Relaxed structures from a DFT study of Ni on Cu's site at the 1/2⟨110⟩ edge dislocation in Cu (Fm-3m)

They can include metastable forms and reference structures, such as a clean host or a free molecule. Learned potentials proposed many of the starting structures, and made any amorphous part.

The defect in the dipole's cell (Cu743Ni), relaxed in PBEsol with the first 504 atoms held:
744
Lattice="39.2928 0 0 0.0652 24.6673 2.1821 0 0 8.7284" pbc="T T T"
Cu 5.089 1.185 0.643
Cu 7.713 1.241 0.63
Cu 12.999 1.242 0.629
Cu 15.63 1.194 0.639
Cu 10.354 1.254 0.627
Cu 18.799 7.198 0.646
Cu 26.096 0.787 0.714
Cu 28.706 0.751 0.716
Cu 23.487 0.863 0.704
Cu 20.872 0.974 0.684
Cu 2.47 1.083 0.664
Cu 18.251 1.096 0.66
Cu 4.413 7.314 0.707
Cu 16.393 7.328 0.745
Cu 6.801 7.376 0.841
Cu 14.007 7.36 0.882
Cu 9.194 7.347 0.952
Cu 11.606 7.337 0.968
Cu 11.69 3.262 1.247
Cu 1.09 3.043 1.344
Cu 19.637 3.057 1.338
Cu 3.714 3.163 1.313
Cu 6.355 3.248 1.277
Cu 14.358 3.248 1.267
Cu 17.007 3.177 1.303
Cu 9.016 3.266 1.251
Cu 25.071 9.005 1.345
Cu 27.552 8.967 1.328
Cu 27.433 2.8 1.384
Cu 30.016 2.782 1.385
Cu 32.599 2.797 1.386
Cu 35.184 2.846 1.381
Cu 22.25 2.94 1.364
Cu 24.846 2.852 1.379
Cu 37.776 2.931 1.367
Cu 22.6 9.085 1.366
Cu 20.147 9.207 1.397
Cu 3.089 9.328 1.43
Cu 17.708 9.346 1.448
Cu 22.742 15.31 1.433
Cu 5.526 9.432 1.498
Cu 15.269 9.433 1.52
Cu 20.303 15.45 1.482
Cu 15.375 15.643 1.532
Cu 17.848 15.568 1.511
Cu 7.921 15.679 1.546
Cu 12.893 15.679 1.548
Cu 10.399 9.442 1.607
Cu 12.832 9.444 1.587
Cu 7.966 9.455 1.571
Cu 10.407 15.689 1.554
Cu 10.356 5.27 1.825
Cu 13.034 5.269 1.841
Cu 4.961 5.233 1.935
Cu 15.742 5.24 1.909
Cu 7.671 5.276 1.856
Cu 21.044 5.02 2.031
Cu 38.989 5.01 2.039
Cu 2.3 5.124 2.001
Cu 18.425 5.138 1.986
Cu 28.745 4.833 2.072
Cu 31.298 4.831 2.073
Cu 23.625 4.925 2.056
Cu 26.189 4.862 2.068
Cu 33.853 4.858 2.071
Cu 36.414 4.918 2.061
Cu 23.883 11.112 2.106
Cu 26.346 11.054 2.075
Cu 21.429 11.22 2.137
Cu 24.061 17.325 2.143
Cu 18.982 11.357 2.171
Cu 4.266 11.46 2.203
Cu 6.72 11.522 2.248
Cu 16.533 11.468 2.212
Cu 21.652 17.459 2.234
Cu 24.803 23.457 2.235
Cu 22.181 23.559 2.213
Cu 19.561 23.681 2.189
Cu 3.9 23.779 2.171
Cu 16.947 23.789 2.17
Cu 6.506 23.856 2.16
Cu 9.114 23.892 2.158
Cu 11.727 23.894 2.159
Cu 14.338 23.862 2.16
Cu 9.175 11.532 2.286
Cu 11.625 11.528 2.291
Cu 14.078 11.518 2.26
Cu 19.193 17.585 2.266
Cu 6.636 17.729 2.274
Cu 14.188 17.732 2.275
Cu 16.699 17.677 2.273
Cu 9.154 17.755 2.276
Cu 11.671 17.755 2.277
Cu 3.779 1.138 2.835
Cu 6.399 1.22 2.817
Cu 14.316 1.224 2.814
Cu 16.941 1.15 2.831
Cu 9.031 1.251 2.81
Cu 11.678 1.251 2.809
Cu 24.998 6.94 2.784
Cu 27.512 6.899 2.781
Cu 30.03 6.886 2.78
Cu 32.547 6.896 2.782
Cu 35.064 6.934 2.784
Cu 22.495 7.017 2.787
Cu 37.572 7.008 2.784
Cu 0.765 7.115 2.794
Cu 20.02 7.13 2.805
Cu 3.209 7.248 2.841
Cu 25.143 13.148 2.826
Cu 24.791 0.82 2.893
Cu 27.4 0.765 2.898
Cu 22.18 0.915 2.877
Cu 1.16 1.023 2.858
Cu 19.562 1.036 2.854
Cu 17.591 7.269 2.869
Cu 22.69 13.235 2.871
Cu 20.244 13.369 2.907
Cu 17.794 13.494 2.938
Cu 5.608 7.36 2.953
Cu 15.2 7.36 2.996
Cu 5.47 13.57 2.965
Cu 7.936 13.607 2.993
Cu 10.403 13.612 3.007
Cu 12.869 13.604 2.997
Cu 15.334 13.572 2.97
Cu 20.692 19.578 3.042
Cu 18.099 19.684 3.009
Cu 7.864 19.8 2.985
Cu 10.417 19.815 2.985
Cu 12.971 19.803 2.987
Cu 15.529 19.76 2.993
Cu 12.81 7.347 3.118
Cu 7.995 7.365 3.088
Cu 23.334 19.458 3.099
Cu 10.399 7.336 3.155
Cu 7.683 3.263 3.444
Cu 10.353 3.264 3.428
Cu 13.026 3.259 3.437
Cu 20.946 2.996 3.534
Cu 39.077 2.984 3.539
Cu 2.4 3.104 3.512
Cu 18.324 3.12 3.504
Cu 5.032 3.214 3.477
Cu 15.685 3.222 3.467
Cu 23.833 9.04 3.537
Cu 26.311 8.982 3.518
Cu 28.795 8.958 3.506
Cu 26.14 2.821 3.565
Cu 28.725 2.787 3.567
Cu 31.308 2.786 3.568
Cu 33.891 2.817 3.567
Cu 23.549 2.892 3.555
Cu 36.479 2.884 3.558
Cu 21.371 9.142 3.562
Cu 1.87 9.259 3.587
Cu 18.926 9.278 3.602
Cu 4.307 9.389 3.643
Cu 23.96 15.253 3.582
Cu 21.523 15.38 3.643
Cu 14.05 9.445 3.74
Cu 16.489 9.4 3.664
Cu 6.747 9.452 3.719
Cu 19.077 15.513 3.68
Cu 16.613 15.611 3.704
Cu 6.678 15.664 3.721
Cu 9.164 15.687 3.733
Cu 11.65 15.686 3.735
Cu 14.135 15.665 3.723
Cu 22.108 21.536 3.732
Cu 19.487 21.659 3.703
Cu 6.545 21.821 3.673
Cu 14.296 21.827 3.674
Cu 16.885 21.76 3.683
Cu 9.128 21.856 3.671
Cu 11.711 21.858 3.672
Cu 9.183 9.448 3.778
Cu 11.615 9.441 3.786
Cu 24.745 21.429 3.769
Cu 9.018 5.274 4.016
Cu 11.693 5.269 4.009
Cu 17.093 5.196 4.133
Cu 6.315 5.265 4.074
Cu 14.385 5.262 4.051
Cu 24.909 4.889 4.246
Cu 35.132 4.884 4.25
Cu 22.338 4.968 4.228
Cu 37.699 4.961 4.234
Cu 0.993 5.065 4.204
Cu 19.741 5.077 4.194
Cu 3.622 5.183 4.154
Cu 27.468 4.844 4.253
Cu 30.021 4.828 4.255
Cu 32.575 4.841 4.255
Cu 25.114 11.077 4.273
Cu 22.654 11.16 4.304
Cu 20.205 11.288 4.336
Cu 5.203 23.822 4.347
Cu 15.642 23.831 4.346
Cu 7.809 23.879 4.34
Cu 10.42 23.897 4.341
Cu 13.033 23.882 4.341
Cu 17.758 11.419 4.373
Cu 5.492 11.499 4.407
Cu 15.305 11.501 4.418
Cu 22.862 17.388 4.38
Cu 20.428 17.526 4.438
Cu 26.115 23.425 4.424
Cu 23.492 23.503 4.407
Cu 20.87 23.62 4.383
Cu 18.253 23.739 4.361
Cu 7.948 11.531 4.452
Cu 10.4 11.53 4.475
Cu 12.851 11.526 4.461
Cu 17.949 17.636 4.453
Cu 7.895 17.745 4.457
Cu 12.93 17.747 4.459
Cu 15.445 17.709 4.456
Cu 10.413 17.758 4.459
Cu 20.872 0.974 5.048
Cu 2.47 1.083 5.029
Cu 18.251 1.096 5.024
Cu 5.089 1.185 5.007
Cu 7.713 1.241 4.994
Cu 12.999 1.242 4.993
Cu 15.63 1.194 5.003
Cu 10.354 1.254 4.991
Cu 26.254 6.915 4.964
Cu 28.771 6.889 4.962
Cu 31.288 6.888 4.963
Cu 33.806 6.911 4.966
Cu 23.744 6.974 4.967
Cu 36.32 6.966 4.966
Cu 21.253 7.069 4.975
Cu 38.819 7.058 4.969
Cu 1.993 7.179 4.992
Cu 18.799 7.198 5.011
Cu 23.916 13.183 5.031
Cu 26.096 0.787 5.079
Cu 28.706 0.751 5.08
Cu 23.487 0.863 5.068
Cu 4.413 7.314 5.071
Cu 16.393 7.328 5.109
Cu 21.467 13.3 5.072
Cu 19.02 13.436 5.105
Cu 16.565 13.54 5.136
Cu 6.801 7.376 5.206
Cu 14.007 7.36 5.246
Cu 6.703 13.594 5.162
Cu 9.17 13.612 5.185
Cu 11.636 13.61 5.187
Cu 14.101 13.593 5.167
Cu 22.005 19.517 5.248
Cu 19.391 19.634 5.205
Cu 16.812 19.727 5.182
Cu 6.586 19.781 5.169
Cu 9.141 19.811 5.166
Cu 11.694 19.812 5.167
Cu 14.249 19.785 5.171
Cu 9.194 7.347 5.316
Cu 11.606 7.337 5.332
Cu 24.681 19.411 5.322
Cu 6.355 3.248 5.641
Cu 14.358 3.248 5.632
Cu 9.016 3.266 5.615
Cu 11.69 3.262 5.612
Cu 27.433 2.8 5.749
Cu 35.184 2.846 5.746
Cu 22.25 2.94 5.728
Cu 24.846 2.852 5.743
Cu 37.776 2.931 5.731
Cu 1.09 3.043 5.708
Cu 19.637 3.057 5.702
Cu 3.714 3.163 5.677
Cu 17.007 3.177 5.668
Cu 25.071 9.005 5.709
Cu 27.552 8.967 5.693
Cu 22.6 9.085 5.73
Cu 30.016 2.782 5.75
Cu 32.599 2.797 5.75
Cu 20.147 9.207 5.761
Cu 3.089 9.328 5.794
Cu 17.708 9.346 5.812
Cu 22.742 15.31 5.798
Cu 20.303 15.45 5.846
Cu 5.526 9.432 5.862
Cu 15.269 9.433 5.884
Cu 7.966 9.455 5.936
Cu 15.375 15.643 5.896
Cu 17.848 15.568 5.875
Cu 7.921 15.679 5.91
Cu 10.407 15.689 5.918
Cu 12.893 15.679 5.912
Cu 23.424 21.477 5.933
Cu 20.795 21.598 5.898
Cu 18.184 21.713 5.874
Cu 5.251 21.791 5.859
Cu 7.837 21.843 5.854
Cu 13.003 21.847 5.855
Cu 15.589 21.798 5.86
Cu 10.42 21.861 5.854
Cu 10.399 9.442 5.971
Cu 12.832 9.444 5.951
Cu 7.671 5.276 6.22
Cu 10.356 5.27 6.189
Cu 13.034 5.268 6.205
Cu 18.425 5.138 6.35
Cu 4.961 5.233 6.299
Cu 15.742 5.24 6.273
Cu 28.745 4.833 6.436
Cu 31.298 4.831 6.437
Cu 23.625 4.925 6.421
Cu 26.189 4.862 6.432
Cu 33.853 4.858 6.435
Cu 36.414 4.918 6.425
Cu 21.044 5.02 6.395
Cu 38.989 5.01 6.403
Cu 2.3 5.124 6.365
Cu 26.346 11.054 6.439
Cu 23.883 11.112 6.471
Cu 21.429 11.22 6.501
Cu 18.982 11.357 6.535
Cu 24.061 17.325 6.507
Cu 3.9 23.779 6.536
Cu 16.947 23.789 6.534
Cu 6.506 23.856 6.524
Cu 9.114 23.892 6.523
Cu 11.727 23.894 6.523
Cu 14.338 23.862 6.525
Cu 4.266 11.46 6.567
Cu 6.72 11.522 6.612
Cu 9.175 11.532 6.65
Cu 14.078 11.518 6.624
Cu 16.533 11.468 6.577
Cu 21.652 17.459 6.599
Cu 19.193 17.585 6.631
Cu 6.636 17.729 6.638
Cu 14.188 17.732 6.639
Cu 16.699 17.677 6.637
Cu 9.154 17.755 6.641
Cu 11.671 17.755 6.642
Cu 24.803 23.457 6.599
Cu 22.181 23.559 6.577
Cu 19.561 23.681 6.553
Cu 11.625 11.528 6.655
Cu 24.998 6.94 7.148
Cu 27.512 6.899 7.145
Cu 30.03 6.886 7.144
Cu 32.547 6.896 7.146
Cu 35.064 6.934 7.148
Cu 37.572 7.008 7.148
Cu 22.18 0.915 7.241
Cu 1.16 1.023 7.222
Cu 19.562 1.036 7.218
Cu 3.779 1.138 7.199
Cu 6.399 1.22 7.181
Cu 14.316 1.224 7.178
Cu 16.941 1.15 7.195
Cu 9.031 1.251 7.173
Cu 11.678 1.251 7.173
Cu 22.495 7.017 7.151
Cu 0.765 7.115 7.157
Cu 20.02 7.13 7.168
Cu 3.209 7.248 7.204
Cu 17.591 7.269 7.233
Cu 25.143 13.148 7.19
Cu 22.69 13.235 7.235
Cu 24.791 0.82 7.256
Cu 27.4 0.765 7.262
Cu 5.608 7.36 7.316
Cu 20.244 13.369 7.271
Cu 17.794 13.494 7.303
Cu 5.47 13.57 7.33
Cu 15.334 13.572 7.334
Cu 7.864 19.8 7.349
Cu 10.417 19.815 7.349
Cu 15.2 7.36 7.36
Cu 7.936 13.607 7.357
Cu 10.403 13.612 7.371
Cu 12.869 13.604 7.362
Cu 20.692 19.578 7.406
Cu 18.099 19.684 7.374
Cu 12.971 19.803 7.351
Cu 15.529 19.76 7.357
Cu 10.399 7.336 7.519
Cu 12.809 7.347 7.482
Cu 7.995 7.365 7.452
Cu 23.334 19.458 7.463
Cu 5.032 3.214 7.841
Cu 15.685 3.222 7.83
Cu 7.683 3.263 7.808
Cu 10.353 3.264 7.792
Cu 13.026 3.259 7.801
Cu 26.14 2.821 7.929
Cu 28.725 2.787 7.931
Cu 31.308 2.786 7.932
Cu 33.891 2.817 7.931
Cu 23.549 2.892 7.919
Cu 36.479 2.884 7.921
Cu 20.946 2.996 7.898
Cu 39.077 2.984 7.902
Cu 2.4 3.104 7.875
Cu 18.324 3.12 7.868
Cu 23.833 9.04 7.901
Cu 26.311 8.982 7.882
Cu 28.795 8.958 7.869
Cu 21.371 9.142 7.926
Cu 23.96 15.253 7.947
Cu 1.87 9.259 7.951
Cu 18.926 9.278 7.965
Cu 4.307 9.389 8.007
Cu 16.489 9.4 8.028
Cu 21.523 15.379 8.007
Cu 19.077 15.513 8.045
Cu 6.545 21.821 8.037
Cu 14.296 21.827 8.038
Cu 16.885 21.76 8.048
Cu 9.128 21.856 8.036
Cu 11.711 21.858 8.036
Cu 9.183 9.448 8.142
Cu 14.05 9.445 8.104
Cu 6.747 9.452 8.083
Cu 16.613 15.611 8.069
Cu 6.678 15.664 8.086
Cu 9.164 15.687 8.098
Cu 11.65 15.686 8.099
Cu 14.135 15.665 8.088
Cu 24.745 21.429 8.134
Cu 22.108 21.536 8.097
Cu 19.487 21.659 8.067
Cu 11.615 9.441 8.15
Cu 6.315 5.265 8.438
Cu 9.018 5.274 8.38
Cu 11.693 5.269 8.373
Cu 14.385 5.262 8.414
Cu 3.622 5.183 8.518
Cu 17.093 5.196 8.497
Cu 27.468 4.844 8.616
Cu 30.021 4.828 8.618
Cu 32.575 4.841 8.619
Cu 24.909 4.889 8.609
Cu 35.132 4.884 8.613
Cu 22.338 4.968 8.592
Cu 37.699 4.961 8.597
Cu 0.993 5.065 8.568
Cu 19.741 5.077 8.558
Cu 25.114 11.077 8.637
Cu 22.654 11.16 8.668
Cu 20.205 11.288 8.699
Cu 17.758 11.419 8.737
Cu 22.862 17.388 8.744
Cu 20.87 23.62 8.748
Cu 18.253 23.739 8.725
Cu 5.203 23.822 8.711
Cu 15.642 23.831 8.711
Cu 7.809 23.879 8.705
Cu 10.42 23.897 8.706
Cu 13.033 23.882 8.706
Cu 5.492 11.499 8.771
Cu 7.948 11.531 8.816
Cu 10.4 11.53 8.839
Cu 12.851 11.526 8.825
Cu 15.305 11.501 8.782
Cu 20.428 17.526 8.803
Cu 17.949 17.636 8.818
Cu 7.895 17.745 8.822
Cu 12.93 17.747 8.823
Cu 15.445 17.709 8.821
Cu 10.413 17.758 8.824
Cu 26.115 23.425 8.789
Cu 23.492 23.503 8.771
Cu 26.254 6.915 9.328
Cu 28.771 6.889 9.326
Cu 31.288 6.888 9.327
Cu 33.806 6.911 9.329
Cu 23.744 6.974 9.331
Cu 36.32 6.966 9.33
Cu 21.253 7.069 9.338
Cu 38.819 7.058 9.332
Cu 1.993 7.179 9.356
Cu 23.916 13.183 9.396
Cu 21.467 13.3 9.436
Cu 19.02 13.436 9.47
Cu 16.565 13.54 9.501
Cu 6.703 13.594 9.527
Cu 9.17 13.612 9.549
Cu 14.101 13.593 9.532
Cu 16.812 19.727 9.546
Cu 6.586 19.781 9.534
Cu 9.141 19.811 9.531
Cu 11.694 19.812 9.532
Cu 14.249 19.785 9.536
Cu 11.636 13.61 9.552
Cu 22.005 19.517 9.613
Cu 19.391 19.634 9.57
Cu 24.681 19.411 9.687
Cu 18.184 21.713 10.239
Cu 5.251 21.791 10.224
Cu 7.837 21.843 10.218
Cu 13.003 21.847 10.22
Cu 15.589 21.798 10.224
Cu 10.42 21.861 10.219
Cu 23.424 21.477 10.297
Cu 20.795 21.598 10.263
Cu 31.32 0.748 0.717
Cu 33.928 0.782 0.716
Cu 36.534 0.855 0.706
Cu 39.145 0.963 0.687
Cu 30.037 8.954 1.322
Cu 32.524 8.962 1.328
Cu 35.009 8.998 1.342
Cu 37.483 9.076 1.359
Cu 0.648 9.191 1.385
Cu 25.18 15.216 1.362
Cu 34.921 15.214 1.365
Cu 37.359 15.306 1.44
Cu 0.506 15.441 1.488
Cu 2.962 15.56 1.514
Cu 5.437 15.641 1.532
Cu 28.847 17.307 1.912
Cu 31.26 17.299 1.918
Cu 26.448 17.282 2.005
Cu 33.653 17.268 2.017
Cu 28.811 11.034 2.054
Cu 31.277 11.031 2.053
Cu 33.744 11.047 2.075
Cu 36.209 11.104 2.103
Cu 38.664 11.209 2.132
Cu 1.818 11.342 2.165
Cu 36.03 17.319 2.152
Cu 38.448 17.452 2.243
Cu 27.432 23.404 2.246
Cu 30.079 23.388 2.248
Cu 32.72 23.398 2.246
Cu 35.344 23.45 2.235
Cu 37.963 23.549 2.212
Cu 1.288 23.669 2.191
Cu 1.622 17.576 2.27
Cu 4.122 17.67 2.273
Cu 27.597 13.119 2.782
Cu 30.048 13.114 2.765
Cu 32.5 13.112 2.784
Cu 34.956 13.142 2.826
Cu 30.014 0.746 2.898
Cu 32.625 0.761 2.899
Cu 35.231 0.813 2.895
Cu 37.838 0.906 2.878
Cu 37.407 13.229 2.87
Cu 0.56 13.358 2.908
Cu 3.01 13.484 2.938
Cu 0.148 19.567 3.037
Cu 2.738 19.674 3.007
Cu 5.306 19.753 2.991
Cu 36.807 19.449 3.088
Cu 26.04 19.385 3.182
Cu 28.737 19.376 3.229
Cu 31.413 19.369 3.225
Cu 34.113 19.372 3.17
Cu 31.281 8.956 3.506
Cu 33.767 8.976 3.517
Cu 36.248 9.031 3.532
Cu 26.4 15.201 3.506
Cu 28.835 15.202 3.456
Cu 31.267 15.197 3.458
Cu 33.702 15.19 3.512
Cu 38.714 9.13 3.553
Cu 36.141 15.248 3.588
Cu 38.577 15.373 3.649
Cu 1.732 15.504 3.686
Cu 4.198 15.605 3.706
Cu 38.033 21.528 3.729
Cu 1.357 21.648 3.702
Cu 3.956 21.751 3.683
Cu 27.403 21.386 3.8
Cu 30.077 21.38 3.811
Cu 32.75 21.376 3.798
Cu 35.4 21.421 3.767
Cu 27.644 17.295 4.129
Cu 30.053 17.308 4.083
Cu 32.459 17.28 4.145
Cu 27.579 11.041 4.244
Cu 30.044 11.031 4.233
Cu 32.511 11.037 4.244
Cu 34.978 11.069 4.271
Cu 37.438 11.152 4.299
Cu 0.595 11.274 4.33
Cu 25.255 17.288 4.257
Cu 34.842 17.277 4.28
Cu 3.041 11.407 4.365
Cu 37.235 17.384 4.394
Cu 0.385 17.518 4.444
Cu 28.754 23.394 4.43
Cu 31.401 23.389 4.43
Cu 34.034 23.418 4.425
Cu 36.654 23.495 4.407
Cu 39.272 23.609 4.383
Cu 2.595 23.727 4.362
Cu 2.87 17.627 4.455
Cu 5.378 17.704 4.456
Cu 26.371 13.128 4.985
Cu 28.823 13.116 4.951
Cu 31.274 13.112 4.952
Cu 33.728 13.12 4.986
Cu 36.182 13.177 5.032
Cu 31.32 0.749 5.081
Cu 33.928 0.781 5.08
Cu 36.533 0.855 5.07
Cu 39.145 0.963 5.051
Cu 38.63 13.291 5.073
Cu 1.783 13.425 5.106
Cu 4.239 13.534 5.134
Cu 38.133 19.51 5.241
Cu 1.447 19.624 5.202
Cu 4.024 19.718 5.18
Cu 35.471 19.402 5.309
Cu 27.393 19.376 5.395
Cu 30.075 19.374 5.415
Cu 32.761 19.363 5.389
Cu 30.051 15.203 5.632
Cu 30.038 8.955 5.686
Cu 32.525 8.963 5.692
Cu 35.009 8.998 5.707
Cu 37.483 9.076 5.723
Cu 0.648 9.192 5.75
Cu 25.18 15.216 5.727
Cu 27.618 15.199 5.657
Cu 32.484 15.19 5.663
Cu 34.922 15.207 5.735
Cu 37.358 15.306 5.805
Cu 0.505 15.442 5.852
Cu 2.962 15.56 5.879
Cu 5.437 15.641 5.896
Cu 36.72 21.47 5.93
Cu 39.344 21.59 5.897
Cu 2.659 21.703 5.874
Cu 26.071 21.399 5.969
Cu 28.739 21.382 5.991
Cu 31.415 21.375 5.989
Cu 34.077 21.388 5.967
Cu 28.847 17.307 6.275
Cu 31.258 17.298 6.284
Cu 28.812 11.035 6.418
Cu 31.278 11.032 6.418
Cu 33.745 11.047 6.439
Cu 26.448 17.283 6.369
Cu 33.654 17.263 6.401
Cu 36.209 11.104 6.467
Cu 38.664 11.21 6.497
Cu 1.818 11.342 6.529
Cu 36.032 17.323 6.535
Cu 38.449 17.455 6.609
Cu 1.623 17.576 6.635
Cu 4.121 17.67 6.638
Cu 27.432 23.404 6.61
Cu 30.078 23.389 6.613
Cu 32.72 23.399 6.611
Cu 35.344 23.449 6.599
Cu 37.964 23.551 6.577
Cu 1.288 23.67 6.555
Cu 27.598 13.119 7.146
Cu 30.049 13.115 7.129
Cu 32.501 13.114 7.149
Cu 37.838 0.905 7.243
Cu 34.955 13.141 7.192
Cu 37.405 13.233 7.236
Cu 30.014 0.746 7.263
Cu 32.625 0.76 7.264
Cu 35.23 0.813 7.259
Cu 0.56 13.359 7.272
Cu 3.01 13.484 7.302
Cu 0.149 19.569 7.402
Cu 2.737 19.674 7.371
Cu 5.306 19.753 7.355
Cu 26.039 19.385 7.547
Cu 34.126 19.36 7.537
Cu 36.81 19.452 7.453
Cu 28.736 19.375 7.593
Cu 31.414 19.368 7.59
Cu 28.836 15.203 7.82
Cu 31.269 15.198 7.823
Cu 31.281 8.956 7.87
Cu 33.767 8.976 7.881
Cu 36.248 9.032 7.897
Cu 38.714 9.13 7.917
Cu 26.4 15.201 7.871
Cu 33.705 15.195 7.881
Cu 36.136 15.258 7.957
Cu 38.576 15.374 8.014
Cu 1.731 15.504 8.049
Cu 3.957 21.751 8.048
Cu 4.198 15.605 8.07
Cu 35.4 21.418 8.13
Cu 38.033 21.528 8.095
Cu 1.357 21.649 8.067
Cu 27.403 21.386 8.165
Cu 30.078 21.379 8.175
Cu 32.752 21.374 8.16
Cu 30.053 17.308 8.449
Cu 27.644 17.295 8.493
Cu 32.463 17.28 8.511
Cu 27.579 11.041 8.608
Cu 30.044 11.031 8.597
Cu 32.511 11.036 8.609
Cu 34.978 11.07 8.635
Cu 25.255 17.288 8.621
Ni 34.839 17.267 8.645
Cu 37.438 11.152 8.663
Cu 0.595 11.274 8.694
Cu 3.041 11.406 8.729
Cu 39.273 23.609 8.748
Cu 2.595 23.727 8.727
Cu 37.227 17.386 8.756
Cu 0.382 17.517 8.808
Cu 2.869 17.627 8.82
Cu 5.378 17.704 8.82
Cu 28.754 23.394 8.794
Cu 31.401 23.389 8.794
Cu 34.034 23.417 8.789
Cu 36.653 23.494 8.771
Cu 26.37 13.128 9.349
Cu 28.823 13.116 9.315
Cu 31.274 13.112 9.316
Cu 33.727 13.12 9.351
Cu 36.182 13.179 9.396
Cu 38.63 13.292 9.436
Cu 1.784 13.424 9.47
Cu 4.239 13.533 9.498
Cu 4.023 19.717 9.544
Cu 38.132 19.508 9.605
Cu 1.447 19.623 9.566
Cu 32.765 19.363 9.748
Cu 35.468 19.389 9.666
Cu 27.393 19.376 9.76
Cu 30.074 19.374 9.778
Cu 27.619 15.199 10.021
Cu 30.051 15.203 9.996
Cu 32.483 15.188 10.028
Cu 2.658 21.703 10.238
Cu 26.071 21.399 10.333
Cu 34.08 21.388 10.33
Cu 36.716 21.466 10.294
Cu 39.343 21.589 10.261
Cu 28.739 21.382 10.355
Cu 31.418 21.374 10.352
